Relaxed surfaces of MgNbN2 (R-3m)

Miller indices refer to the conventional cell with roughly a = 3.0 Å, c = 15.3 Å. A slab's termination, or an adsorbate's site, needn't be the most stable one. Unless it was free, the lattice is the bulk crystal's, which may come from another functional.

A (10-14) slab (4 Mg, 8 N and 4 Nb atoms), relaxed in RPBE:
16
Lattice="3.0821 0 0 0 6.333 0 0 0 21.4455" pbc="T T F"
N 0 3.569 7.312
N 0 0.161 7.36
Mg 1.541 1.874 7.374
Nb 1.541 5.018 7.59
N 1.541 1.803 9.547
Mg 0 3.324 9.611
N 1.541 4.96 9.569
Nb 0 0.286 9.712
Nb 1.541 1.547 11.734
Mg 1.541 4.842 11.835
N 0 0.03 11.898
N 0 3.206 11.877
Nb 0 3.148 13.855
N 1.541 1.672 14.086
N 1.541 4.597 14.134
Mg 0 6.292 14.071

A (10-14) slab with H added as an adsorbate (1 H, 8 Mg, 16 N and 8 Nb atoms), relaxed in RPBE with the first 16 atoms held:
33
Lattice="6.1641 0 0 0 6.333 0 0 0 21.4455" pbc="T T F"
N 0 0.161 6.11
N 3.082 0.161 6.11
Mg 1.541 1.874 6.124
Mg 4.623 1.874 6.124
N 0 3.569 6.062
N 3.082 3.569 6.062
Nb 1.541 5.018 6.34
Nb 4.623 5.018 6.34
N 1.541 1.803 8.297
N 4.623 1.803 8.297
N 1.541 4.96 8.319
N 4.623 4.96 8.319
Mg 0 3.324 8.361
Mg 3.082 3.324 8.361
Nb 0 0.286 8.462
Nb 3.082 0.286 8.462
Nb 1.541 1.546 10.486
Nb 4.623 1.56 10.513
Mg 1.541 4.832 10.525
N 0.028 3.22 10.605
N 3.054 3.221 10.605
Mg 4.623 4.824 10.568
N 0.003 6.33 10.627
N 3.08 6.33 10.627
Nb 3.159 3.044 12.573
Nb 6.087 3.043 12.573
Mg 3.095 6.28 12.789
Mg 6.15 6.279 12.789
N 4.623 1.574 12.855
N 1.541 1.654 12.873
N 4.623 4.542 12.901
N 1.541 4.658 13.052
H 1.541 4.617 14.085

A (10-14) slab with H added as an adsorbate (1 H, 8 Mg, 16 N and 8 Nb atoms), relaxed in RPBE with the first 16 atoms held:
33
Lattice="6.1641 0 0 0 6.333 0 0 0 21.4455" pbc="T T F"
N 0 0.161 6.11
N 3.082 0.161 6.11
Mg 1.541 1.874 6.124
Mg 4.623 1.874 6.124
N 0 3.569 6.062
N 3.082 3.569 6.062
Nb 1.541 5.018 6.34
Nb 4.623 5.018 6.34
N 1.541 1.803 8.297
N 4.623 1.803 8.297
N 1.541 4.96 8.319
N 4.623 4.96 8.319
Mg 0 3.324 8.361
Mg 3.082 3.324 8.361
Nb 0 0.286 8.462
Nb 3.082 0.286 8.462
Nb 1.524 1.591 10.478
Nb 4.673 1.597 10.468
N 3.093 0.077 10.633
N 3.061 3.218 10.645
N 6.157 3.179 10.649
Mg 1.509 4.831 10.599
Mg 4.645 4.824 10.604
N 6.162 0.061 10.664
Nb 2.878 3.191 12.637
Mg 0.095 0.001 12.849
Mg 3.14 0.006 12.803
N 1.604 1.664 12.779
N 4.64 1.68 12.864
Nb 5.92 3.176 12.914
N 1.638 4.682 12.852
N 4.665 4.658 12.907
H 0.18 3.133 14.699
